Relaxed surfaces of LiCuGe (P-6m2)

Miller indices refer to the conventional cell with roughly a = 4.2 Å, c = 2.8 Å. A slab's termination, or an adsorbate's site, needn't be the most stable one. Unless it was free, the lattice is the bulk crystal's, which may come from another functional.

A (0001) slab (12 Cu, 12 Ge and 12 Li atoms), relaxed in r2SCAN:
36
Lattice="4.1676 0 0 0 7.2185 0 0 0 31.1304" pbc="T T F"
Li 0 0 7.35
Ge 2.084 1.22 8.557
Ge 0 4.796 8.558
Cu 0 2.398 8.725
Cu 2.084 6.023 8.697
Li 2.084 3.608 9.852
Li 0 0 10.002
Ge 2.084 1.204 11.238
Ge 0 4.805 11.24
Cu 2.084 6.007 11.317
Cu 0 2.404 11.404
Li 2.084 3.608 12.728
Li 0 0.001 12.75
Ge 2.084 1.204 14.144
Ge 0 4.818 14.117
Cu 2.084 6.019 14.138
Cu 0 2.409 14.202
Li 0 0.003 15.57
Li 2.084 3.612 15.56
Cu 2.084 6.018 16.928
Ge 2.084 1.209 17.014
Cu 0 2.409 16.993
Ge 0 4.813 16.986
Li 2.084 3.611 18.38
Li 0 7.217 18.402
Cu 2.084 6.014 19.727
Cu 0 2.398 19.813
Ge 2.084 1.196 19.89
Ge 0 4.813 19.892
Li 2.084 3.61 21.129
Li 0 7.218 21.278
Cu 0 2.414 22.433
Cu 2.084 6.007 22.405
Ge 2.084 1.187 22.572
Ge 0 4.829 22.573
Li 2.084 3.61 23.781

A (0001) slab (6 Cu, 6 Ge and 6 Li atoms), relaxed in r2SCAN with the first 9 atoms held:
18
Lattice="4.1676 0 0 -2.0838 3.6092 0 0 0 29.7145" pbc="T T F"
Li 0 0 11.318
Ge 2.084 1.203 12.733
Cu 0 2.406 12.733
Li 0 0 14.149
Ge 2.084 1.203 15.565
Cu 0 2.406 15.565
Li 0 0 16.981
Ge 2.084 1.203 18.397
Cu 0 2.406 18.397
Ge 2.084 1.203 7.203
Cu 0 2.406 7.367
Li 0 0 8.487
Ge 2.084 1.203 9.88
Cu 0 2.406 9.929
Li 0 0 19.728
Cu 0 2.406 21.091
Ge 2.084 1.203 21.168
Li 0 0 22.352

A (10-11) slab (7 Cu, 7 Ge and 7 Li atoms), relaxed in r2SCAN with the first 9 atoms held:
21
Lattice="4.1676 0 0 2.0838 4.5875 0 0 0 28.2498" pbc="T T F"
Cu 2.084 3.423 11.526
Li 2.084 0.656 11.897
Ge 4.168 2.477 12.268
Cu 4.168 0.584 13.754
Li 2.084 2.404 14.125
Ge 4.168 4.225 14.496
Cu 4.168 2.332 15.981
Li 2.084 4.152 16.353
Ge 2.084 1.385 16.724
Li 4.168 1.815 7.283
Cu 2.084 0.023 7.634
Ge 2.084 3.541 7.643
Cu 2.084 1.762 9.324
Ge 4.168 0.54 9.798
Li 4.168 3.352 9.781
Cu 4.168 4.182 18.305
Li 4.168 1.479 18.542
Ge 2.084 3.279 19.163
Cu 2.084 1.173 20.337
Ge 4.168 0.338 21.082
Li 4.168 3.088 21.059

A (10-12) slab (10 Cu, 10 Ge and 10 Li atoms), relaxed in r2SCAN with the first 12 atoms held:
30
Lattice="4.1676 0 0 0 7.754 0 0 0 26.8814" pbc="T T F"
Li 2.084 5.428 11.024
Cu 2.084 0.431 11.464
Ge 0 7.065 11.903
Li 0 2.068 12.342
Cu 0 4.825 12.782
Ge 2.084 3.705 13.221
Li 2.084 6.462 13.66
Cu 2.084 1.465 14.1
Ge 0 0.345 14.539
Li 0 3.102 14.978
Cu 0 5.859 15.418
Ge 2.084 4.739 15.857
Li 0 0.17 7.292
Ge 2.084 1.742 7.928
Cu 0 2.791 8.073
Li 2.084 4.525 8.396
Cu 2.084 7.263 8.944
Ge 0 6.077 9.296
Li 0 0.995 9.838
Cu 0 3.881 10.266
Ge 2.084 2.624 10.447
Li 2.084 7.506 16.247
Cu 2.084 2.43 16.622
Ge 0 1.363 17.283
Li 0 4.136 17.563
Cu 0 6.764 17.845
Ge 2.084 5.623 18.358
Li 2.084 0.586 19.044
Cu 2.084 3.309 19.02
Ge 0 2.366 19.628

A (11-22) slab (10 Cu, 10 Ge and 10 Li atoms), relaxed in r2SCAN:
30
Lattice="5.0386 0 0 0 7.2185 0 0 0 24.68" pbc="T T F"
Li 0.166 0.004 7.065
Ge 2.695 6.055 7.175
Cu 2.719 1.103 7.756
Li 3.414 3.652 8.1
Ge 0.837 2.45 8.225
Cu 0.977 4.842 8.327
Ge 4.097 5.999 9.336
Cu 4.284 1.217 9.593
Li 1.561 7.143 9.553
Ge 2.322 2.392 10.414
Li 4.891 3.618 10.6
Cu 2.41 4.796 10.615
Ge 0.616 6.025 11.701
Li 3.159 0.013 11.796
Cu 0.681 1.221 11.783
Li 1.483 3.622 12.884
Cu 3.962 4.831 12.897
Ge 4.027 2.416 12.979
Li 4.79 0.009 14.08
Cu 2.232 1.187 14.065
Ge 2.32 6.001 14.266
Li 3.081 3.533 15.127
Cu 0.358 4.826 15.087
Ge 0.545 2.39 15.344
Cu 3.665 1.233 16.353
Ge 3.806 6.059 16.455
Li 1.228 0.043 16.58
Cu 1.923 4.712 16.923
Ge 1.948 2.446 17.505
Li 4.476 3.613 17.614
